Relaxed structures: I4/mmm Ba4As2O(110) on P-62m CaAgAs(10-10)

2 cells of Ba4As2O(110) on 4 of CaAgAs(10-10), with [1-10] along [1-210]; the film is strained by −1.1% and −1.1% in the plane and +1.0% along its normal. The learned potential PET-MAD placed the film on the substrate, for up to three pairs of terminations. DFT then relaxed up to 6 Å on each side of the interface, with the rest of the substrate held and the rest of the film rigid, and the same atoms of each slab alone.

The interface (48 Ag, 76 As, 56 Ba, 48 Ca and 14 O atoms), relaxed in r2SCAN+rVV10:
242
Lattice="0 7.1804 0 -17.0567 0 0 0 0 64" pbc="T T F"
Ca -12.795 1.94 7.026
Ca -8.53 1.94 7.026
Ca -4.266 1.94 7.026
Ca -0.002 1.94 7.026
As -14.927 0.12 7.415
As -10.662 0.12 7.415
As -6.398 0.12 7.415
As -2.134 0.12 7.415
Ag -14.928 4.766 8.155
Ag -10.664 4.766 8.155
Ag -6.4 4.766 8.155
Ag -2.136 4.766 8.155
As -12.794 3.612 9.444
As -8.53 3.612 9.444
As -4.266 3.612 9.444
As -0.002 3.612 9.444
Ca -12.794 6.623 9.449
Ca -8.53 6.623 9.449
Ca -4.266 6.623 9.449
Ca -0.002 6.623 9.449
Ag -14.925 1.835 9.522
Ag -10.661 1.835 9.522
Ag -6.397 1.835 9.522
Ag -2.133 1.835 9.522
Ag -14.925 4.492 11.064
Ag -10.661 4.492 11.064
Ag -6.396 4.492 11.064
Ag -2.132 4.492 11.064
As -14.926 0.01 11.585
As -10.662 0.01 11.585
As -6.398 0.01 11.585
As -2.133 0.01 11.585
Ca -12.793 2.104 12.052
Ca -8.528 2.104 12.052
Ca -4.264 2.104 12.052
Ca 0 2.104 12.052
Ca -12.793 5.695 13.124
Ca -8.528 5.695 13.124
Ca -4.264 5.695 13.124
Ca 0 5.695 13.124
As -14.925 3.59 13.624
As -10.66 3.59 13.624
As -6.396 3.59 13.624
As -2.132 3.59 13.624
Ag -14.925 0.896 14.145
Ag -10.66 0.896 14.145
Ag -6.396 0.896 14.145
Ag -2.132 0.896 14.145
As -12.793 0 15.697
As -8.528 0 15.697
As -4.264 0 15.697
As 0 0 15.697
Ca -12.793 2.971 15.697
Ca -8.528 2.971 15.697
Ca -4.264 2.971 15.697
Ca 0 2.971 15.697
Ag -14.925 5.388 15.697
Ag -10.66 5.388 15.697
Ag -6.396 5.388 15.697
Ag -2.132 5.388 15.697
Ag -14.925 0.896 17.249
Ag -10.66 0.896 17.249
Ag -6.396 0.896 17.249
Ag -2.132 0.896 17.249
As -14.925 3.59 17.77
As -10.66 3.59 17.77
As -6.396 3.59 17.77
As -2.132 3.59 17.77
Ca -12.793 5.695 18.27
Ca -8.528 5.695 18.27
Ca -4.264 5.695 18.27
Ca 0 5.695 18.27
Ca -12.793 2.104 19.342
Ca -8.528 2.104 19.342
Ca -4.264 2.104 19.342
Ca 0 2.104 19.342
As -14.925 0 19.843
As -10.66 0 19.843
As -6.396 0 19.843
As -2.132 0 19.843
Ag -14.925 4.486 20.364
Ag -10.66 4.486 20.364
Ag -6.396 4.486 20.364
Ag -2.132 4.486 20.364
Ag -14.925 1.798 21.915
Ag -10.66 1.798 21.915
Ag -6.396 1.798 21.915
Ag -2.132 1.798 21.915
As -12.793 3.59 21.915
As -8.528 3.59 21.915
As -4.264 3.59 21.915
As 0 3.59 21.915
Ca -12.793 6.562 21.915
Ca -8.528 6.562 21.915
Ca -4.264 6.562 21.915
Ca 0 6.562 21.915
Ag -14.925 4.486 23.467
Ag -10.66 4.486 23.467
Ag -6.396 4.486 23.467
Ag -2.132 4.486 23.467
As -14.925 0 23.988
As -10.66 0 23.988
As -6.396 0 23.988
As -2.132 0 23.988
Ca -12.793 2.104 24.489
Ca -8.528 2.104 24.489
Ca -4.264 2.104 24.489
Ca 0 2.104 24.489
Ca -8.524 5.675 25.542
Ca -17.054 5.716 25.642
Ca -12.806 5.667 25.551
Ca -4.254 5.664 25.554
As -10.667 3.587 26.037
As -6.389 3.589 26.047
As -14.95 3.608 26.087
As -2.108 3.601 26.083
Ag -10.657 0.872 26.464
Ag -6.388 0.875 26.474
Ag -14.983 0.908 26.572
Ag -2.092 0.895 26.562
Ca -12.809 3.036 28.147
Ca -8.517 2.96 28.116
Ag -10.539 5.354 28.138
As -12.859 7.131 28.072
As -8.525 7.139 28.12
As -4.223 7.101 28.089
Ca -4.261 3.044 28.166
Ca 0 3.066 28.235
Ag -6.521 5.338 28.184
Ag -2.091 5.412 28.246
Ag -14.943 5.386 28.287
As -17.036 0.04 28.414
Ag -10.802 0.983 29.251
Ag -6.252 0.976 29.279
Ag -14.792 1.169 29.516
Ag -2.268 1.169 29.458
As -10.624 3.425 30.111
As -6.434 3.391 30.184
As -2.255 3.756 30.326
As -14.784 3.732 30.402
Ca -12.424 5.597 30.626
Ca -4.67 5.559 30.691
Ca -0.018 5.476 31
Ba -8.544 0.913 31.526
Ca -8.555 4.476 31.861
Ba -0.083 1.729 31.978
Ba -12.008 2.442 32.901
O -0.01 6.324 33.082
As -11.056 6.23 33.229
O -8.505 2.73 33.27
As -6.247 6.211 33.324
Ba -5.614 2.641 33.427
Ba -14.39 6.017 33.898
Ba -2.964 6.205 33.934
As -2.531 2.281 34.104
As -14.84 2.392 34.134
Ba -8.718 0.783 35.188
Ba -0.228 4.202 35.228
Ba -8.951 4.27 35.301
Ba -0.094 0.592 35.494
O -8.688 6.163 37.019
O -0.15 2.534 37.146
As -6.461 2.579 37.084
Ba -5.803 6.1 37.095
As -10.961 2.51 37.255
Ba -3.189 2.501 37.279
Ba -14.195 2.609 37.27
As -14.849 6.047 37.28
As -2.527 6.053 37.267
Ba -11.649 6.246 37.303
Ba -8.675 0.736 38.987
Ba -0.147 0.736 38.992
Ba -8.676 4.326 38.992
Ba -0.146 4.326 38.987
Ba -11.673 2.506 40.822
O -8.682 2.528 40.824
As -2.466 2.513 40.822
As -14.887 2.559 40.822
Ba -5.682 2.561 40.824
As -10.995 6.103 40.822
As -6.358 6.149 40.822
Ba -3.145 6.097 40.822
O -0.154 6.118 40.824
Ba -14.21 6.151 40.824
Ba -8.676 0.736 42.66
Ba -0.146 0.736 42.655
Ba -8.675 4.326 42.655
Ba -0.147 4.326 42.66
As -10.995 2.513 44.49
Ba -3.145 2.506 44.489
O -0.154 2.528 44.492
Ba -14.21 2.561 44.491
As -6.358 2.559 44.49
As -14.887 6.149 44.49
Ba -11.673 6.097 44.489
O -8.682 6.118 44.492
As -2.466 6.103 44.49
Ba -5.682 6.151 44.491
Ba -8.675 0.736 46.322
Ba -0.147 0.736 46.327
Ba -8.676 4.326 46.327
Ba -0.146 4.326 46.322
Ba -11.673 2.506 48.157
O -8.682 2.528 48.159
As -2.466 2.513 48.157
As -14.887 2.559 48.157
Ba -5.682 2.561 48.158
As -10.995 6.103 48.157
As -6.358 6.149 48.157
Ba -3.145 6.097 48.157
O -0.154 6.118 48.159
Ba -14.21 6.151 48.158
Ba -8.676 0.736 49.995
Ba -0.146 0.736 49.99
Ba -8.675 4.326 49.99
Ba -0.147 4.326 49.995
As -11.007 2.466 51.777
As -6.351 2.472 51.78
Ba -14.24 2.568 51.781
Ba -3.115 2.558 51.777
As -14.879 6.062 51.78
Ba -11.644 6.148 51.777
As -2.479 6.056 51.777
Ba -5.711 6.159 51.781
O -0.165 2.583 51.864
O -8.694 6.174 51.864
Ba -0.15 0.566 53.434
Ba -8.678 4.156 53.434
Ba -8.685 0.604 53.913
Ba -0.157 4.194 53.913
As -14.817 2.396 55.197
As -2.558 2.395 55.194
As -11.086 5.985 55.194
As -6.289 5.986 55.197
Ba -11.596 2.41 55.257
Ba -5.768 2.412 55.265
Ba -14.296 6.003 55.265
Ba -3.068 6 55.257
O -8.702 2.835 55.62
O -0.174 6.426 55.62
Ba -0.169 1.215 57.006
Ba -8.698 4.805 57.006

The strained slab of I4/mmm Ba4As2O(110) alone (28 As, 56 Ba and 14 O atoms), relaxed in r2SCAN+rVV10:
98
Lattice="0 7.1804 0 -17.0567 0 0 0 0 38.4" pbc="T T F"
Ba -0.134 1.179 6.685
Ba -8.662 4.771 6.685
O -8.636 2.819 8.094
O -0.106 6.409 8.094
As -14.792 2.368 8.47
As -2.551 2.351 8.466
Ba -11.596 2.472 8.513
Ba -5.766 2.471 8.505
As -11.08 5.943 8.465
As -6.264 5.957 8.47
Ba -14.295 6.058 8.505
Ba -3.069 6.065 8.514
Ba -8.677 0.609 9.709
Ba -0.15 4.199 9.709
Ba -0.143 0.584 10.263
Ba -8.674 4.174 10.263
O -0.14 2.604 11.814
O -8.671 6.194 11.814
As -11.013 2.468 11.911
As -6.336 2.478 11.918
Ba -14.269 2.618 11.922
Ba -3.083 2.605 11.918
As -14.864 6.067 11.919
As -2.484 6.059 11.911
Ba -11.611 6.198 11.918
Ba -5.74 6.206 11.923
Ba -8.673 0.752 13.695
Ba -0.146 0.752 13.7
Ba -8.674 4.342 13.7
Ba -0.144 4.342 13.695
Ba -11.671 2.522 15.529
O -8.68 2.544 15.532
As -2.465 2.529 15.53
As -14.885 2.575 15.53
Ba -5.68 2.577 15.531
As -10.993 6.119 15.53
Ba -3.143 6.113 15.529
O -0.152 6.134 15.532
Ba -14.209 6.167 15.531
As -6.356 6.165 15.53
Ba -8.674 0.752 17.367
Ba -0.144 0.752 17.363
Ba -8.673 4.342 17.363
Ba -0.146 4.342 17.367
As -10.993 2.529 19.197
Ba -3.143 2.522 19.197
O -0.152 2.544 19.199
Ba -14.209 2.577 19.199
As -6.356 2.575 19.197
Ba -11.671 6.113 19.197
O -8.68 6.134 19.199
As -2.465 6.119 19.197
As -14.885 6.165 19.197
Ba -5.68 6.167 19.199
Ba -8.673 0.752 21.03
Ba -0.146 0.752 21.035
Ba -8.674 4.342 21.035
Ba -0.144 4.342 21.03
Ba -11.671 2.522 22.864
O -8.68 2.544 22.867
As -2.465 2.529 22.865
As -14.885 2.575 22.865
Ba -5.68 2.577 22.866
As -10.993 6.119 22.865
Ba -3.143 6.113 22.864
O -0.152 6.134 22.867
Ba -14.209 6.167 22.866
As -6.356 6.165 22.865
Ba -8.674 0.752 24.702
Ba -0.144 0.752 24.697
Ba -8.673 4.342 24.697
Ba -0.146 4.342 24.702
As -11.005 2.482 26.485
As -6.349 2.488 26.487
Ba -14.238 2.584 26.489
Ba -3.113 2.574 26.485
As -14.877 6.078 26.487
As -2.477 6.072 26.485
Ba -11.642 6.164 26.485
Ba -5.709 6.175 26.489
O -0.163 2.599 26.572
O -8.692 6.19 26.572
Ba -0.148 0.582 28.142
Ba -8.676 4.172 28.142
Ba -8.684 0.62 28.62
Ba -0.155 4.21 28.62
As -14.815 2.411 29.905
As -2.556 2.411 29.901
As -11.084 6.001 29.901
As -6.287 6.002 29.905
Ba -11.595 2.426 29.965
Ba -5.766 2.428 29.972
Ba -14.294 6.018 29.972
Ba -3.066 6.016 29.965
O -8.7 2.851 30.327
O -0.172 6.441 30.327
Ba -0.167 1.231 31.713
Ba -8.696 4.821 31.713

The interface (48 Ag, 76 As, 56 Ba, 48 Ca and 14 O atoms), relaxed in r2SCAN+rVV10:
242
Lattice="0 7.1804 0 -17.0567 0 0 0 0 64" pbc="T T F"
As -12.792 0.005 6.975
As -8.528 0.005 6.975
As -4.264 0.005 6.975
As 0.001 0.005 6.975
Ca -12.793 2.899 7.063
Ca -8.529 2.899 7.063
Ca -4.265 2.899 7.063
Ca -0.001 2.899 7.063
Ag -14.925 5.588 7.231
Ag -10.661 5.588 7.231
Ag -6.397 5.588 7.231
Ag -2.132 5.588 7.231
Ag -14.93 0.902 8.524
Ag -10.665 0.902 8.524
Ag -6.401 0.902 8.524
Ag -2.137 0.902 8.524
As -14.924 3.571 8.977
As -10.66 3.571 8.977
As -6.396 3.571 8.977
As -2.132 3.571 8.977
Ca -12.794 5.732 9.576
Ca -8.529 5.732 9.576
Ca -4.265 5.732 9.576
Ca -0.001 5.732 9.576
Ca -12.793 2.072 10.619
Ca -8.529 2.072 10.619
Ca -4.265 2.072 10.619
Ca -0.001 2.072 10.619
As -14.925 7.178 11.141
As -10.661 7.178 11.141
As -6.397 7.178 11.141
As -2.133 7.178 11.141
Ag -14.925 4.486 11.629
Ag -10.66 4.486 11.629
Ag -6.396 4.486 11.629
Ag -2.132 4.486 11.629
Ag -14.925 1.798 13.181
Ag -10.66 1.798 13.181
Ag -6.396 1.798 13.181
Ag -2.132 1.798 13.181
As -12.793 3.59 13.181
As -8.528 3.59 13.181
As -4.264 3.59 13.181
As 0 3.59 13.181
Ca -12.793 6.562 13.181
Ca -8.528 6.562 13.181
Ca -4.264 6.562 13.181
Ca 0 6.562 13.181
Ag -14.925 4.486 14.732
Ag -10.66 4.486 14.732
Ag -6.396 4.486 14.732
Ag -2.132 4.486 14.732
As -14.925 0 15.253
As -10.66 0 15.253
As -6.396 0 15.253
As -2.132 0 15.253
Ca -12.793 2.104 15.754
Ca -8.528 2.104 15.754
Ca -4.264 2.104 15.754
Ca 0 2.104 15.754
Ca -12.793 5.695 16.826
Ca -8.528 5.695 16.826
Ca -4.264 5.695 16.826
Ca 0 5.695 16.826
As -14.925 3.59 17.326
As -10.66 3.59 17.326
As -6.396 3.59 17.326
As -2.132 3.59 17.326
Ag -14.925 0.896 17.847
Ag -10.66 0.896 17.847
Ag -6.396 0.896 17.847
Ag -2.132 0.896 17.847
As -12.793 0 19.399
As -8.528 0 19.399
As -4.264 0 19.399
As 0 0 19.399
Ca -12.793 2.971 19.399
Ca -8.528 2.971 19.399
Ca -4.264 2.971 19.399
Ca 0 2.971 19.399
Ag -14.925 5.388 19.399
Ag -10.66 5.388 19.399
Ag -6.396 5.388 19.399
Ag -2.132 5.388 19.399
Ag -14.925 0.896 20.951
Ag -10.66 0.896 20.951
Ag -6.396 0.896 20.951
Ag -2.132 0.896 20.951
As -14.925 3.59 21.472
As -10.66 3.59 21.472
As -6.396 3.59 21.472
As -2.132 3.59 21.472
Ca -12.793 5.695 21.972
Ca -8.528 5.695 21.972
Ca -4.264 5.695 21.972
Ca 0 5.695 21.972
Ca -12.793 2.104 23.044
Ca -8.528 2.104 23.044
Ca -4.264 2.104 23.044
Ca 0 2.104 23.044
As -14.925 0 23.544
As -10.66 0 23.544
As -6.396 0 23.544
As -2.132 0 23.544
Ag -14.925 4.486 24.065
Ag -10.66 4.486 24.065
Ag -6.396 4.486 24.065
Ag -2.132 4.486 24.065
Ca -17.052 6.594 25.537
Ag -14.915 1.824 25.568
Ag -10.646 1.806 25.622
Ag -6.416 1.803 25.62
Ag -2.136 1.831 25.557
As -17.051 3.636 25.571
As -12.754 3.594 25.571
As -8.523 3.603 25.633
As -4.311 3.599 25.565
Ca -12.783 6.563 25.647
Ca -4.277 6.567 25.636
Ca -8.529 6.548 25.656
Ag -14.844 4.509 27.107
Ag -2.209 4.516 27.076
Ag -10.731 4.492 27.277
Ag -6.326 4.489 27.295
As -14.919 0.024 27.635
As -2.134 0.036 27.618
As -10.665 7.146 27.736
As -6.391 7.15 27.749
Ca 0 2.138 28.093
Ca -4.167 2.209 28.146
Ca -12.904 2.211 28.172
Ca -8.53 2.206 28.181
Ca -0.005 5.65 28.849
Ca -8.535 5.632 29.402
As -2.049 3.587 29.61
Ca -4.03 5.75 29.578
As -15.039 3.562 29.652
Ca -13.054 5.696 29.673
As -10.755 3.718 29.839
As -6.288 3.714 29.882
Ag -10.854 1.135 30.019
Ag -6.211 1.13 30.049
Ag -2.016 0.959 30.245
Ag -15.067 0.918 30.27
Ba -0.022 4.682 31.929
Ba -8.593 2.328 32.139
As -2.847 6.876 32.312
Ba -3.715 3.095 32.416
As -14.379 6.783 32.372
Ba -13.822 3.04 32.75
O -8.581 7.176 33.446
O -16.39 3.139 33.61
Ba -11.225 6.729 33.615
Ba -5.938 6.778 33.66
As -6.258 3.239 34.071
As -10.949 3.252 34.065
Ba -17.053 0.937 34.384
Ba -8.575 5.061 35.327
Ba -8.601 1.416 35.626
Ba -16.807 4.517 35.669
O -16.876 6.867 36.811
O -8.545 3.385 37.237
Ba -5.477 3.382 37.226
As -6.105 6.887 37.242
As -2.243 3.293 37.341
Ba -11.516 3.428 37.294
As -10.899 6.863 37.298
Ba -2.874 7.006 37.353
Ba -14.14 7.104 37.42
As -14.669 3.318 37.568
Ba -17.028 1.56 39.041
Ba -8.501 1.559 39.046
Ba -17.03 5.149 39.046
Ba -8.5 5.15 39.041
As -10.82 3.337 40.876
Ba -2.97 3.33 40.876
O -17.036 3.352 40.878
Ba -14.036 3.384 40.877
As -6.184 3.382 40.876
Ba -11.499 6.92 40.876
O -8.507 6.942 40.878
As -2.292 6.927 40.876
As -14.712 6.973 40.876
Ba -5.508 6.974 40.877
Ba -17.03 1.559 42.714
Ba -8.5 1.56 42.709
Ba -17.028 5.15 42.709
Ba -8.501 5.149 42.714
Ba -11.499 3.33 44.543
As -2.292 3.337 44.544
As -14.712 3.382 44.544
O -8.507 3.352 44.545
Ba -5.508 3.384 44.545
O -17.036 6.942 44.545
As -10.82 6.927 44.544
Ba -2.97 6.92 44.543
Ba -14.036 6.974 44.545
As -6.184 6.973 44.544
Ba -17.028 1.56 46.376
Ba -8.501 1.559 46.381
Ba -17.03 5.149 46.381
Ba -8.5 5.15 46.376
As -10.82 3.337 48.211
Ba -2.97 3.33 48.211
O -17.036 3.352 48.213
Ba -14.036 3.384 48.212
As -6.184 3.382 48.211
Ba -11.499 6.92 48.211
O -8.507 6.942 48.213
As -2.292 6.927 48.211
As -14.712 6.973 48.211
Ba -5.508 6.974 48.212
Ba -17.03 1.559 50.048
Ba -8.5 1.56 50.044
Ba -17.028 5.15 50.044
Ba -8.501 5.149 50.048
As -14.704 3.295 51.834
As -2.304 3.289 51.831
Ba -11.469 3.381 51.831
Ba -5.537 3.392 51.835
As -10.832 6.879 51.831
As -6.176 6.885 51.834
Ba -14.065 6.982 51.835
Ba -2.941 6.972 51.831
O -8.519 3.407 51.918
O -17.047 6.997 51.918
Ba -8.503 1.389 53.488
Ba -17.032 4.979 53.488
Ba -17.039 1.428 53.967
Ba -8.511 5.018 53.967
As -10.911 3.218 55.248
As -2.383 6.809 55.248
Ba -14.121 3.236 55.319
As -6.114 3.219 55.251
Ba -2.893 3.233 55.311
As -14.643 6.809 55.251
Ba -11.422 6.823 55.311
Ba -5.593 6.826 55.319
O -8.527 0.069 55.673
O 0.001 3.659 55.673
Ba -8.523 2.038 57.06
Ba -17.052 5.629 57.06

The interface (48 Ag, 76 As, 56 Ba, 48 Ca and 14 O atoms), relaxed in r2SCAN+rVV10:
242
Lattice="0 7.1804 0 -17.0567 0 0 0 0 64" pbc="T T F"
Ag -14.928 1.228 6.939
Ag -10.664 1.228 6.939
Ag -6.4 1.228 6.939
Ag -2.136 1.228 6.939
As -14.923 3.754 7.167
As -10.658 3.754 7.167
As -6.394 3.754 7.167
As -2.13 3.754 7.167
Ca -17.055 5.638 7.535
Ca -12.79 5.638 7.535
Ca -8.526 5.638 7.535
Ca -4.262 5.638 7.535
Ca -12.796 2.271 8.765
Ca -8.531 2.271 8.765
Ca -4.267 2.271 8.765
Ca -0.003 2.271 8.765
As -14.925 7.157 9.21
As -10.661 7.157 9.21
As -6.397 7.157 9.21
As -2.133 7.157 9.21
Ag -14.928 4.495 9.762
Ag -10.664 4.495 9.762
Ag -6.4 4.495 9.762
Ag -2.136 4.495 9.762
Ag -14.924 1.818 11.288
Ag -10.659 1.818 11.288
Ag -6.395 1.818 11.288
Ag -2.131 1.818 11.288
As -12.793 3.613 11.344
As -8.529 3.613 11.344
As -4.265 3.613 11.344
As -0.001 3.613 11.344
Ca -12.793 6.577 11.268
Ca -8.529 6.577 11.268
Ca -4.265 6.577 11.268
Ca -0.001 6.577 11.268
Ag -14.925 4.486 12.818
Ag -10.66 4.486 12.818
Ag -6.396 4.486 12.818
Ag -2.132 4.486 12.818
As -14.925 0 13.339
As -10.66 0 13.339
As -6.396 0 13.339
As -2.132 0 13.339
Ca -12.793 2.104 13.84
Ca -8.528 2.104 13.84
Ca -4.264 2.104 13.84
Ca 0 2.104 13.84
Ca -12.793 5.695 14.911
Ca -8.528 5.695 14.911
Ca -4.264 5.695 14.911
Ca 0 5.695 14.911
As -14.925 3.59 15.412
As -10.66 3.59 15.412
As -6.396 3.59 15.412
As -2.132 3.59 15.412
Ag -14.925 0.896 15.933
Ag -10.66 0.896 15.933
Ag -6.396 0.896 15.933
Ag -2.132 0.896 15.933
As -12.793 0 17.485
As -8.528 0 17.485
As -4.264 0 17.485
As 0 0 17.485
Ca -12.793 2.971 17.485
Ca -8.528 2.971 17.485
Ca -4.264 2.971 17.485
Ca 0 2.971 17.485
Ag -14.925 5.388 17.485
Ag -10.66 5.388 17.485
Ag -6.396 5.388 17.485
Ag -2.132 5.388 17.485
Ag -14.925 0.896 19.037
Ag -10.66 0.896 19.037
Ag -6.396 0.896 19.037
Ag -2.132 0.896 19.037
As -14.925 3.59 19.558
As -10.66 3.59 19.558
As -6.396 3.59 19.558
As -2.132 3.59 19.558
Ca -12.793 5.695 20.058
Ca -8.528 5.695 20.058
Ca -4.264 5.695 20.058
Ca 0 5.695 20.058
Ca -12.793 2.104 21.13
Ca -8.528 2.104 21.13
Ca -4.264 2.104 21.13
Ca 0 2.104 21.13
As -14.925 0 21.63
As -10.66 0 21.63
As -6.396 0 21.63
As -2.132 0 21.63
Ag -14.925 4.486 22.151
Ag -10.66 4.486 22.151
Ag -6.396 4.486 22.151
Ag -2.132 4.486 22.151
Ag -14.925 1.798 23.703
Ag -10.66 1.798 23.703
Ag -6.396 1.798 23.703
Ag -2.132 1.798 23.703
As -12.793 3.59 23.703
As -8.528 3.59 23.703
As -4.264 3.59 23.703
As 0 3.59 23.703
Ca -12.793 6.562 23.703
Ca -8.528 6.562 23.703
Ca -4.264 6.562 23.703
Ca 0 6.562 23.703
Ag -14.925 4.486 25.255
Ag -10.66 4.486 25.255
Ag -6.396 4.486 25.255
Ag -2.132 4.486 25.255
As -14.918 7.177 25.702
As -2.125 7.168 25.729
As -10.638 0.018 25.772
As -6.429 0.016 25.766
Ca -17.041 2.072 26.243
Ca -4.284 2.046 26.319
Ca -12.784 2.067 26.305
Ca -8.537 2.143 26.323
Ca -16.983 5.692 27.277
Ca -12.807 5.706 27.282
Ca -4.292 5.685 27.263
Ca -8.527 5.758 27.416
As -14.955 3.567 27.785
As -2.1 3.507 27.866
As -10.634 3.623 27.983
As -6.399 3.619 28.015
Ag -15.005 0.822 28.297
Ag -2.031 0.907 28.316
Ag -10.624 0.987 28.385
Ag -6.496 0.978 28.4
Ag -2.007 5.54 29.4
As -4.265 0.116 29.648
As -12.872 0.099 29.697
Ag -10.686 5.666 29.698
Ca -12.975 3.103 29.782
Ag -6.364 5.68 29.787
Ca -4.185 2.946 29.855
Ag -14.983 5.409 29.89
As -17.054 7.172 29.93
Ca -16.82 2.917 29.99
As -8.526 0.068 30.088
Ca -8.486 3.224 30.238
Ba -11.06 1.215 31.965
As -14.549 3.696 32.136
Ba -2.743 6.399 32.292
Ba -14.76 0.201 32.608
As -9.043 3.566 33.275
O -2.963 4.101 33.557
Ba -8.206 7.1 33.626
O -12.238 7.177 33.636
Ba -5.661 3.737 33.893
Ba -0.153 3.857 34.049
As -5.252 0.182 34.064
As -0.442 0.194 34.261
Ba -11.977 4.894 34.445
Ba -2.9 1.965 35.346
Ba -11.778 1.391 35.686
Ba -2.968 5.524 35.734
O -11.78 3.695 36.964
Ba -8.688 3.856 36.999
As -9.213 0.125 37.163
O -3.156 0.293 37.313
As -5.374 3.791 37.333
Ba -16.928 0.312 37.406
Ba -5.925 0.301 37.408
As -0.568 3.794 37.408
As -13.828 0.148 37.701
Ba -14.364 3.927 37.669
Ba -11.441 2.026 39.125
Ba -2.912 2.027 39.12
Ba -11.44 5.617 39.12
Ba -2.913 5.617 39.125
Ba -14.439 0.207 40.954
O -11.448 0.229 40.957
As -5.232 0.213 40.955
Ba -8.448 0.261 40.956
As -0.596 0.259 40.955
As -13.76 3.804 40.955
As -9.124 3.85 40.955
Ba -5.91 3.797 40.954
O -2.919 3.819 40.957
Ba -16.976 3.851 40.956
Ba -11.44 2.027 42.787
Ba -2.913 2.026 42.792
Ba -11.441 5.617 42.792
Ba -2.912 5.617 42.787
As -13.76 0.213 44.622
Ba -5.91 0.207 44.622
O -2.919 0.229 44.624
Ba -16.976 0.261 44.624
As -9.124 0.259 44.622
Ba -14.439 3.797 44.622
O -11.448 3.819 44.624
As -5.232 3.804 44.622
As -0.596 3.85 44.622
Ba -8.448 3.851 44.624
Ba -11.441 2.026 46.46
Ba -2.912 2.027 46.455
Ba -11.44 5.617 46.455
Ba -2.913 5.617 46.46
Ba -14.439 0.207 48.289
O -11.448 0.229 48.291
As -5.232 0.213 48.29
Ba -8.448 0.261 48.291
As -0.596 0.259 48.29
As -13.76 3.804 48.29
As -9.124 3.85 48.29
Ba -5.91 3.797 48.289
O -2.919 3.819 48.291
Ba -16.976 3.851 48.291
Ba -11.44 2.027 50.122
Ba -2.913 2.026 50.127
Ba -11.441 5.617 50.127
Ba -2.912 5.617 50.122
As -13.773 0.166 51.91
As -9.116 0.172 51.912
Ba -17.005 0.269 51.914
Ba -5.881 0.259 51.91
Ba -14.409 3.849 51.91
As -5.244 3.756 51.91
As -0.588 3.762 51.912
Ba -8.477 3.859 51.914
O -2.931 0.284 51.996
O -11.459 3.874 51.996
Ba -11.444 1.856 53.567
Ba -2.915 5.447 53.567
Ba -2.923 1.895 54.045
Ba -11.451 5.485 54.045
As -5.323 0.095 55.326
As -0.526 0.096 55.33
As -13.852 3.686 55.326
As -9.055 3.686 55.33
Ba -14.362 0.11 55.39
Ba -8.533 0.113 55.397
Ba -5.834 3.7 55.39
Ba -0.005 3.703 55.397
O -11.468 0.536 55.752
O -2.939 4.126 55.752
Ba -11.463 2.506 57.138
Ba -2.935 6.096 57.138
